Relaxed structures: Zr2Ni2GeSb

In Zr2Ni2GeSb, one Zr atom in 8 was replaced by Hf or Ta. All runs used one cell of 24 atoms, in which the atoms and the lattice relaxed.

Zr2Ni2GeSb (Fdd2), relaxed in r2SCAN:
{"group": "Fdd2", "cell": {"a": 8.478, "b": 8.482, "c": 11.952}, "sites": [["Ge", "8a", 0, 0, 0], ["Ni", "16b", 0.0028, 0.2472, 0.125], ["Sb", "8a", 0, 0, 0.5], ["Zr", "8a", 0, 0, 0.2448], ["Zr", "8a", 0, 0, 0.7553]]}

Zr2Ni2GeSb (Fdd2), relaxed in PBEsol:
{"group": "Fdd2", "cell": {"a": 8.418, "b": 8.422, "c": 11.869}, "sites": [["Ge", "8a", 0, 0, 0], ["Ni", "16b", 0.0029, 0.2471, 0.125], ["Sb", "8a", 0, 0, 0.5], ["Zr", "8a", 0, 0, 0.2451], ["Zr", "8a", 0, 0, 0.7549]]}

Zr2Ni2GeSb (Fdd2), relaxed in HSE06:
{"group": "Fdd2", "cell": {"a": 8.449, "b": 8.454, "c": 11.913}, "sites": [["Ge", "8a", 0, 0, 0.9999], ["Ni", "16b", 0.0022, 0.2478, 0.1251], ["Sb", "8a", 0, 0, 0.5], ["Zr", "8a", 0, 0, 0.2446], ["Zr", "8a", 0, 0, 0.7554]]}

Zr2Ni2GeSb (Fdd2), relaxed in HISS:
{"group": "Fdd2", "cell": {"a": 8.424, "b": 8.43, "c": 11.876}, "sites": [["Ge", "8a", 0, 0, 0.9999], ["Ni", "16b", 0.0017, 0.2483, 0.1251], ["Sb", "8a", 0, 0, 0.4999], ["Zr", "8a", 0, 0, 0.2444], ["Zr", "8a", 0, 0, 0.7556]]}

Hf substituting for Zr in Zr2Ni2GeSb (Fdd2), 1 in 8, relaxed in r2SCAN:
24
Lattice="2.9947 2.9946 5.971 -2.9947 -2.9946 5.971 5.9941 -5.9937 0" pbc="T T T"
Ni 4.532 -4.493 1.489
Ni 1.476 -1.487 1.486
Zr 5.991 -5.991 2.922
Ge 0.001 -2.996 2.997
Zr 3.001 -3.001 3.048
Ge 5.993 -2.998 2.984
Ni 7.496 -4.468 4.48
Ni 1.489 -4.449 4.486
Ni -1.487 -1.542 4.486
Ni 4.49 -1.528 4.48
Hf 0.001 -2.996 5.909
Zr 5.993 -2.998 5.908
Sb 0.002 -5.983 5.97
Zr 2.998 -5.993 6.029
Ge -2.982 -2.995 5.97
Ge 2.984 -2.996 5.97
Sb 0 -0.009 5.97
Zr 2.996 -0.001 6.04
Ni 4.459 -4.498 7.46
Ni 1.521 -1.51 7.457
Zr 3 -3 8.893
Zr 5.99 -5.99 9.019
Sb 0.001 -2.996 8.951
Sb 5.993 -2.998 8.955

Hf substituting for Zr in Zr2Ni2GeSb (Fdd2), 1 in 8, relaxed in PBEsol:
24
Lattice="2.9741 2.9743 5.9311 -2.9741 -2.9743 5.9311 5.9533 -5.9536 0" pbc="T T T"
Ni 4.502 -4.463 1.479
Ni 1.464 -1.478 1.477
Zr 5.95 -5.952 2.907
Sb 2.978 -5.952 2.964
Ge 0.001 -2.976 2.975
Zr 2.98 -2.98 3.023
Ge 5.952 -2.978 2.965
Ni 7.444 -4.436 4.45
Ni 4.46 -1.52 4.45
Ni 1.481 -4.421 4.455
Ni -1.479 -1.53 4.455
Sb 0.002 -5.945 5.93
Ge -2.965 -2.975 5.93
Hf 0.001 -2.976 5.874
Ge 2.967 -2.977 5.93
Zr 5.952 -2.978 5.873
Sb 0 -0.006 5.93
Zr 2.978 -5.952 5.984
Zr 2.975 -0.001 5.995
Ni 4.428 -4.467 7.41
Ni 1.513 -1.499 7.408
Zr 2.98 -2.979 8.838
Sb 0.001 -2.976 8.894
Zr 5.95 -5.95 8.954

Hf substituting for Zr in Zr2Ni2GeSb (Fdd2), 1 in 8, relaxed in HSE06:
24
Lattice="2.9851 2.9853 5.9532 -2.9851 -2.9853 5.9532 5.9766 -5.977 0" pbc="T T T"
Ni 4.511 -4.481 1.484
Ni 1.476 -1.486 1.486
Zr 5.973 -5.973 2.912
Ge 0.002 -2.987 2.985
Zr 2.993 -2.993 3.04
Ni 7.474 -4.464 4.467
Ni 1.488 -4.447 4.47
Ni -1.485 -1.527 4.47
Ni 4.476 -1.516 4.467
Hf 0.002 -2.987 5.89
Zr 5.975 -2.99 5.888
Sb 0.003 -5.968 5.953
Zr 2.99 -5.975 6.011
Ge -2.976 -2.986 5.952
Ge 2.979 -2.988 5.952
Sb 0 -0.006 5.953
Zr 2.987 -0.002 6.024
Ni 4.454 -4.485 7.437
Ni 1.512 -1.503 7.439
Ge 2.99 -5.975 8.928
Sb 0.002 -2.987 8.927
Zr 2.992 -2.992 8.866
Sb 5.975 -2.99 8.927
Zr 5.972 -5.972 8.994

Ta substituting for Zr in Zr2Ni2GeSb (Fdd2), 1 in 8, relaxed in r2SCAN:
24
Lattice="2.9912 2.9899 5.9562 -2.9912 -2.9899 5.9562 5.978 -5.9753 0" pbc="T T T"
Ni 1.502 -1.438 1.434
Ni 4.518 -4.482 1.493
Zr 0 -0.002 2.916
Sb 2.988 -5.976 2.998
Ge -0.001 -2.989 2.993
Zr 2.988 -2.984 3.034
Ge 5.979 -2.987 2.982
Ni 1.454 -4.398 4.5
Ni 7.477 -4.447 4.472
Ni -1.456 -1.58 4.5
Ni 4.482 -1.526 4.472
Ta -0.001 -2.989 5.892
Zr 5.979 -2.987 5.902
Sb -0.001 -5.96 5.953
Zr 2.988 -5.976 6.02
Ge -2.972 -2.99 5.953
Ge 2.97 -2.988 5.953
Sb -0.001 -0.017 5.953
Zr 2.99 0.001 6.032
Ni 4.449 -4.481 7.449
Ni 1.487 -1.549 7.391
Sb -0.001 -2.989 8.927
Zr 2.989 -2.986 8.872
Zr 0.001 -0.003 8.99

Ta substituting for Zr in Zr2Ni2GeSb (Fdd2), 1 in 8, relaxed in PBEsol:
24
Lattice="2.9706 2.9695 5.9171 -2.9706 -2.9695 5.9171 5.9384 -5.9362 0" pbc="T T T"
Ni 1.487 -1.435 1.432
Ni 4.49 -4.453 1.482
Zr -0.002 -0.002 2.901
Sb 2.969 -5.937 2.977
Ge -0.001 -2.969 2.969
Zr 2.969 -2.967 3.01
Ge 5.939 -2.967 2.962
Ni 7.427 -4.418 4.442
Ni 4.451 -1.517 4.442
Ni 1.448 -4.372 4.468
Ni -1.449 -1.566 4.468
Sb 0 -5.922 5.914
Ge -2.954 -2.969 5.914
Ta -0.001 -2.969 5.859
Ge 2.953 -2.968 5.914
Zr 5.939 -2.967 5.867
Sb -0.001 -0.015 5.914
Zr 2.969 -5.937 5.974
Zr 2.97 0.001 5.987
Ni 1.482 -1.533 7.349
Ni 4.418 -4.452 7.399
Zr 2.971 -2.966 8.818
Sb -0.001 -2.969 8.869
Zr 0 -0.001 8.927

Ta substituting for Zr in Zr2Ni2GeSb (Fdd2), 1 in 8, relaxed in HSE06:
24
Lattice="2.9815 2.9809 5.9351 -2.9815 -2.9809 5.9351 5.957 -5.9557 0" pbc="T T T"
Ni 1.499 -1.44 1.434
Ni 4.492 -4.469 1.489
Zr 0.002 -0.003 2.904
Sb 2.977 -5.957 2.99
Ge -0.002 -2.979 2.98
Zr 2.975 -2.973 3.025
Ge 5.958 -2.976 2.973
Ni 1.456 -4.401 4.479
Ni 7.45 -4.439 4.456
Ni -1.459 -1.558 4.479
Ni 4.467 -1.514 4.456
Sb -0.002 -5.942 5.931
Ge -2.962 -2.98 5.932
Ta -0.002 -2.979 5.865
Ge 2.959 -2.978 5.932
Zr 5.958 -2.976 5.88
Sb -0.001 -0.017 5.931
Zr 2.977 -5.957 6.004
Zr 2.98 0.002 6.011
Ni 4.444 -4.465 7.424
Ni 1.479 -1.538 7.369
Zr 2.977 -2.975 8.839
Sb -0.002 -2.979 8.894
Zr 0.003 -0.005 8.96

Ta substituting for Zr in Zr2Ni2GeSb (Fdd2), 1 in 8, relaxed in HISS:
24
Lattice="2.9728 2.9721 5.9158 -2.9728 -2.9721 5.9158 5.9381 -5.9366 0" pbc="T T T"
Ni 1.501 -1.434 1.427
Ni 4.471 -4.454 1.485
Zr 0.003 -0.004 2.892
Sb 2.967 -5.938 2.981
Ge -0.002 -2.97 2.971
Zr 2.964 -2.962 3.018
Ge 5.94 -2.966 2.963
Ni 7.426 -4.43 4.442
Ni 4.454 -1.503 4.442
Ni 1.452 -4.394 4.464
Ni -1.456 -1.546 4.464
Ta -0.002 -2.97 5.84
Sb -0.003 -5.923 5.912
Ge -2.953 -2.971 5.912
Ge 2.949 -2.969 5.912
Zr 5.94 -2.966 5.858
Sb -0.001 -0.017 5.912
Zr 2.967 -5.938 5.989
Zr 2.971 0.002 5.995
Ni 1.468 -1.534 7.343
Ni 4.436 -4.45 7.401
Zr 2.966 -2.964 8.808
Sb -0.002 -2.97 8.864
Zr 0.005 -0.007 8.934
